Relaxed structures from a DFT study of cyclo[CH(Si)CHCHCHCH] adsorbed on Si-terminated hexagonal MoSi2(10-11)

They can include metastable forms and reference structures, such as a clean host or a free molecule. Learned potentials proposed many of the starting structures, and made any amorphous part.

A slab (C5H5Mo18Si43), relaxed in rev-vdW-DF2 with the first 27 atoms held:
71
Lattice="10.3614 0 0 -1.1248 10.3002 0 0 0 22.5" pbc="T T F"
Si 4.466 0.665 6
Si 9.451 2.389 6.018
Si 7.545 4.098 6
Si 2.169 5.822 6.018
Si 0.262 7.532 6
Si 5.248 9.255 6.018
Si 1.502 1.751 6.596
Si 4.58 5.184 6.596
Si 7.659 8.617 6.596
Si 7.383 1.099 7.139
Mo 5.476 2.832 7.148
Si 0.1 4.532 7.139
Mo 8.555 6.265 7.148
Si 3.179 7.965 7.139
Mo 1.273 9.699 7.148
Mo 9.818 0.487 7.717
Mo 2.536 3.92 7.717
Mo 5.614 7.354 7.717
Si 3.408 1.566 8.296
Mo 8.417 3.292 8.287
Si 6.487 4.999 8.296
Mo 1.134 6.726 8.287
Si -0.796 8.433 8.296
Mo 4.213 10.159 8.287
Si 0.491 2.657 8.839
Si 3.57 6.09 8.839
Si 6.649 9.524 8.839
Si 7.558 7.234 9.346
Si 1.381 0.369 9.375
Si 6.358 2.093 9.426
Si 4.463 3.806 9.379
Si 9.446 5.516 9.42
Si 2.149 8.979 9.43
Si 8.783 1.476 10.086
Si 1.487 4.932 10.124
Si 4.545 8.356 10.076
Mo 2.338 2.558 10.494
Mo 5.42 6 10.489
Mo 8.52 9.407 10.474
Si 4.272 0.807 10.62
Si 7.341 4.262 10.562
Si 0.052 7.626 10.562
Mo 6.744 0.187 11.171
Mo 9.777 3.628 11.184
Mo 2.533 7.107 11.174
Mo 5.249 3.03 11.607
Mo 8.312 6.472 11.585
Mo 1.053 9.894 11.604
Si 6.485 8.16 11.707
Si 0.347 1.303 11.863
Si 3.358 4.679 11.9
Si 7.662 2.449 12.222
Si 0.316 5.806 12.416
Si 3.461 9.335 12.392
Si 8.831 0.066 12.816
Si 3.162 1.699 12.834
Si 6.378 5.07 12.796
Si 4.507 6.792 12.752
Si 9.197 8.497 12.841
Si 1.475 3.481 12.889
Si 1.289 7.85 13.272
C 3.642 8.906 14.305
C 4.604 7.706 14.482
H 5.647 7.969 14.706
C 2.286 8.37 14.849
H 3.984 9.791 14.867
H 1.694 9.14 15.368
C 3.93 6.809 15.472
C 2.654 7.18 15.678
H 4.413 5.925 15.89
H 1.938 6.654 16.312

A slab (C5H5Mo18Si43), relaxed in rev-vdW-DF2 with the first 27 atoms held:
71
Lattice="10.3614 0 0 -1.1248 10.3002 0 0 0 22.5" pbc="T T F"
Si 4.466 0.665 6
Si 9.451 2.389 6.018
Si 7.545 4.098 6
Si 2.169 5.822 6.018
Si 0.262 7.532 6
Si 5.248 9.255 6.018
Si 1.502 1.751 6.596
Si 4.58 5.184 6.596
Si 7.659 8.617 6.596
Si 7.383 1.099 7.139
Mo 5.476 2.832 7.148
Si 0.1 4.532 7.139
Mo 8.555 6.265 7.148
Si 3.179 7.965 7.139
Mo 1.273 9.699 7.148
Mo 9.818 0.487 7.717
Mo 2.536 3.92 7.717
Mo 5.614 7.354 7.717
Si 3.408 1.566 8.296
Mo 8.417 3.292 8.287
Si 6.487 4.999 8.296
Mo 1.134 6.726 8.287
Si -0.796 8.433 8.296
Mo 4.213 10.159 8.287
Si 0.491 2.657 8.839
Si 3.57 6.09 8.839
Si 6.649 9.524 8.839
Si 1.381 0.381 9.361
Si 6.369 2.084 9.414
Si 4.47 3.799 9.383
Si 9.446 5.516 9.41
Si 7.543 7.235 9.364
Si 2.158 8.993 9.411
Si 8.792 1.463 10.063
Si 1.474 4.909 10.124
Si 4.558 8.346 10.083
Mo 2.36 2.586 10.533
Si 7.382 4.233 10.493
Si 0.028 7.627 10.534
Mo 8.547 9.404 10.491
Si 4.293 0.822 10.572
Mo 5.353 5.962 10.618
Mo 2.44 7.097 11.037
Mo 6.76 0.183 11.175
Mo 9.807 3.596 11.207
Mo 5.303 3.001 11.585
Mo 8.321 6.46 11.578
Mo 1.096 9.919 11.61
Si 0.268 1.197 11.872
Si 3.391 4.736 11.896
Si 6.428 8.078 11.863
Si 7.716 2.397 12.221
Si 0.296 5.764 12.362
Si 3.595 9.41 12.353
Si 6.657 4.916 12.724
Si 3.22 1.682 12.826
Si 4.246 7.146 12.828
Si 9.255 8.482 12.838
Si 1.272 3.182 12.908
Si 7.646 10.274 12.871
Si 1.62 8.096 13.161
C 3.22 4.824 13.905
C 0.987 5.706 14.215
H 3.985 4.154 14.312
C 1.802 4.414 14.305
C 3.42 6.277 14.359
C 1.977 6.861 14.572
H 0.099 5.704 14.868
H 1.762 3.94 15.301
H 4.014 6.349 15.283
H 1.837 7.234 15.597

A slab (C5H5Mo18Si43), relaxed in rev-vdW-DF2 with the first 27 atoms held:
71
Lattice="10.3614 0 0 -1.1248 10.3002 0 0 0 22.5" pbc="T T F"
Si 4.466 0.665 6
Si 9.451 2.389 6.018
Si 7.545 4.098 6
Si 2.169 5.822 6.018
Si 0.262 7.532 6
Si 5.248 9.255 6.018
Si 1.502 1.751 6.596
Si 4.58 5.184 6.596
Si 7.659 8.617 6.596
Si 7.383 1.099 7.139
Mo 5.476 2.832 7.148
Si 0.1 4.532 7.139
Mo 8.555 6.265 7.148
Si 3.179 7.965 7.139
Mo 1.273 9.699 7.148
Mo 9.818 0.487 7.717
Mo 2.536 3.92 7.717
Mo 5.614 7.354 7.717
Si 3.408 1.566 8.296
Mo 8.417 3.292 8.287
Si 6.487 4.999 8.296
Mo 1.134 6.726 8.287
Si -0.796 8.433 8.296
Mo 4.213 10.159 8.287
Si 0.491 2.657 8.839
Si 3.57 6.09 8.839
Si 6.649 9.524 8.839
Si 1.383 0.37 9.378
Si 6.368 2.087 9.416
Si 4.485 3.795 9.354
Si 9.436 5.531 9.426
Si 7.553 7.231 9.358
Si 2.141 8.981 9.421
Si 8.77 1.465 10.067
Si 1.467 4.917 10.087
Si 4.553 8.351 10.056
Mo 2.338 2.568 10.492
Si 7.369 4.25 10.526
Mo 8.498 9.407 10.478
Si 4.28 0.827 10.574
Mo 5.409 5.975 10.576
Si 0.079 7.669 10.627
Mo 2.522 7.066 11.144
Mo 6.713 0.193 11.193
Mo 9.799 3.586 11.166
Mo 5.293 3.001 11.588
Mo 8.309 6.474 11.6
Mo 1.05 9.922 11.621
Si 3.429 4.623 11.7
Si 0.277 1.232 11.837
Si 6.527 8.187 11.77
Si 7.677 2.467 12.248
Si 3.426 9.348 12.272
Si 0.169 5.762 12.365
Si 4.513 7.15 12.691
Si 8.761 0.021 12.845
Si 3.241 1.751 12.823
Si 6.456 5.02 12.814
Si 9.356 8.582 12.824
Si 1.411 3.374 12.869
Si 2.21 5.734 13.418
C 4.683 6.614 14.522
C 5.771 5.514 14.63
C 3.348 5.96 14.994
H 4.93 7.494 15.135
H 6.672 5.858 15.163
C 5.077 4.387 15.31
C 3.771 4.627 15.524
H 5.584 3.456 15.57
H 2.795 6.584 15.715
H 3.07 3.921 15.972

A slab (C5H5Mo18Si43), relaxed in rev-vdW-DF2 with the first 27 atoms held:
71
Lattice="10.3614 0 0 -1.1248 10.3002 0 0 0 22.5" pbc="T T F"
Si 4.466 0.665 6
Si 9.451 2.389 6.018
Si 7.545 4.098 6
Si 2.169 5.822 6.018
Si 0.262 7.532 6
Si 5.248 9.255 6.018
Si 1.502 1.751 6.596
Si 4.58 5.184 6.596
Si 7.659 8.617 6.596
Si 7.383 1.099 7.139
Mo 5.476 2.832 7.148
Si 0.1 4.532 7.139
Mo 8.555 6.265 7.148
Si 3.179 7.965 7.139
Mo 1.273 9.699 7.148
Mo 9.818 0.487 7.717
Mo 2.536 3.92 7.717
Mo 5.614 7.354 7.717
Si 3.408 1.566 8.296
Mo 8.417 3.292 8.287
Si 6.487 4.999 8.296
Mo 1.134 6.726 8.287
Si -0.796 8.433 8.296
Mo 4.213 10.159 8.287
Si 0.491 2.657 8.839
Si 3.57 6.09 8.839
Si 6.649 9.524 8.839
Si 1.375 0.36 9.397
Si 6.362 2.085 9.424
Si 4.465 3.799 9.385
Si 9.444 5.523 9.421
Si 7.546 7.235 9.361
Si 2.158 9.006 9.418
Si 4.566 8.341 10.046
Si 8.794 1.474 10.082
Si 1.473 4.919 10.104
Mo 2.337 2.553 10.488
Si 7.366 4.244 10.519
Mo 5.4 5.973 10.546
Mo 8.518 9.405 10.485
Si 4.282 0.809 10.623
Si 0.042 7.629 10.561
Mo 2.498 7.12 11.072
Mo 6.756 0.191 11.155
Mo 9.789 3.625 11.196
Mo 5.257 3.027 11.623
Mo 8.318 6.481 11.592
Mo 1.088 9.871 11.64
Si 3.343 4.687 11.833
Si 6.42 8.119 11.805
Si 0.362 1.287 11.854
Si 7.679 2.417 12.22
Si 0.297 5.822 12.43
Si 3.55 9.38 12.419
Si 6.541 4.984 12.74
Si 4.35 6.907 12.706
Si 8.85 0.047 12.824
Si 3.146 1.722 12.821
Si 9.262 8.501 12.846
Si 1.502 3.501 12.883
Si 1.469 7.713 13.279
C 3.508 9.287 14.442
C 4.029 6.976 14.635
C 2.8 7.936 14.685
H 2.934 10.172 14.747
H 3.871 5.979 15.067
C 4.838 9.118 15.088
C 5.136 7.811 15.218
H 5.495 9.954 15.333
H 6.08 7.395 15.571
H 2.346 7.905 15.692
